Relaxed surfaces of Cu2TiO3 (C2/m)

Miller indices refer to the conventional cell with roughly a = 5.3 Å, b = 9.2 Å, c = 6.1 Å, beta = 106.9°. A slab's termination, or an adsorbate's site, needn't be the most stable one. Unless it was free, the lattice is the bulk crystal's, which may come from another functional.

A (100) slab (20 Cu, 30 O and 10 Ti atoms), relaxed in r2SCAN with the first 16 atoms held:
60
Lattice="6.0476 0 0 0 9.0559 0 0 0 25.9886" pbc="T T F"
O 3.196 1.677 11.104
O 3.196 7.379 11.104
O 5.035 2.851 12.373
O 5.035 6.204 12.373
O 4.953 0 12.687
Cu 0.705 0 12.994
Ti 3.729 1.51 12.994
Cu 0.705 2.895 12.994
Cu 3.729 4.528 12.994
Cu 0.705 6.161 12.994
Ti 3.729 7.546 12.994
O 2.505 0 13.302
O 2.424 2.851 13.615
O 2.424 6.204 13.615
O 4.262 1.677 14.885
O 4.262 7.379 14.885
O 0.525 2.723 7.317
O 0.525 6.333 7.317
Cu 0.518 4.528 7.414
O 0.444 0 7.617
Cu 2.257 0 7.848
O 4.092 0 8.05
Cu 2.223 2.716 8.072
Cu 2.223 6.34 8.072
Ti 5.456 1.529 8.161
Ti 5.456 7.527 8.161
O 3.978 2.714 8.59
O 3.978 6.341 8.59
O 5.809 1.659 9.95
O 5.809 7.397 9.95
Cu 3.4 0 10
O 5.662 4.528 10.169
Ti 4.456 3.05 10.447
Cu 1.425 4.528 10.365
Ti 4.456 6.006 10.447
Cu 1.453 1.63 10.577
Cu 1.453 7.425 10.577
O 3.217 4.528 10.732
O 4.241 4.528 15.257
Cu 6.006 1.63 15.412
Cu 6.006 7.425 15.412
Ti 3.003 3.05 15.542
Ti 3.003 6.006 15.542
Cu 6.034 4.528 15.623
O 1.797 4.528 15.82
Cu 4.059 0 15.988
O 1.65 1.659 16.039
O 1.65 7.397 16.039
O 3.48 2.714 17.399
O 3.48 6.341 17.399
Ti 2.002 1.529 17.827
Ti 2.002 7.527 17.827
O 3.366 0 17.938
Cu 5.235 2.716 17.917
Cu 5.235 6.34 17.917
Cu 5.201 0 18.14
O 0.966 0 18.371
Cu 0.892 4.528 18.575
O 0.886 2.723 18.672
O 0.886 6.333 18.672

A (13-1) slab (20 Cu, 30 O and 10 Ti atoms), relaxed in r2SCAN with the first 16 atoms held:
60
Lattice="6.7454 0 0 -2.6818 8.1324 0 0 0 25.9938" pbc="T T F"
O 3.118 1.655 11.11
O 4.651 4.684 11.121
O 0.946 1.435 12.376
O 3.476 6.539 12.365
O 2.3 3.959 12.654
Cu -0.664 2.129 12.894
Ti 2.709 2.06 12.997
Ti 4.064 4.771 12.997
Cu -1.327 7.482 12.997
Cu 2.045 7.482 12.997
Cu 0.691 4.702 13.1
O 4.473 2.872 13.34
O 3.297 0.292 13.629
O -0.918 5.396 13.617
O 2.121 2.147 14.872
O 3.655 5.176 14.884
O -0.281 2.216 7.234
Cu 5.681 0.578 7.351
O 2.081 7.139 7.362
Cu 4.807 2.926 7.717
O 0.899 4.644 7.735
O 3.096 3.577 8.047
Cu 0.668 8.089 8.117
Ti 1.213 2.776 8.152
Cu -0.715 5.337 8.243
Ti 2.514 5.558 8.189
O 1.959 1.039 8.614
O 4.371 5.986 8.615
O 0.779 2.823 9.932
Cu 3.747 3.216 9.962
O 2.267 5.817 9.985
O 6.361 0.209 10.175
Ti 1.353 1.002 10.467
Cu 0.667 6.485 10.482
Ti 4.083 6.472 10.474
Cu 4.735 0.915 10.609
Cu -0.583 3.811 10.596
O -0.92 7.262 10.865
O -1.735 7.701 15.129
Cu 0.61 3.021 15.397
Cu 2.037 5.916 15.385
Cu 6.105 0.346 15.512
Ti 2.69 0.36 15.52
Ti -1.325 5.83 15.527
O 0.412 6.623 15.819
O 4.505 1.014 16.009
Cu 3.026 3.615 16.032
O -0.752 4.009 16.062
O 2.401 0.845 17.379
O 4.814 5.792 17.38
Ti 4.259 1.274 17.804
Cu 0.742 1.494 17.751
Ti -1.186 4.055 17.841
O 3.677 3.254 17.947
Cu 3.423 6.874 17.877
O 5.873 2.188 18.259
Cu 1.966 3.905 18.277
Cu 1.092 6.253 18.643
O 2.01 7.824 18.632
O 0.309 4.615 18.76
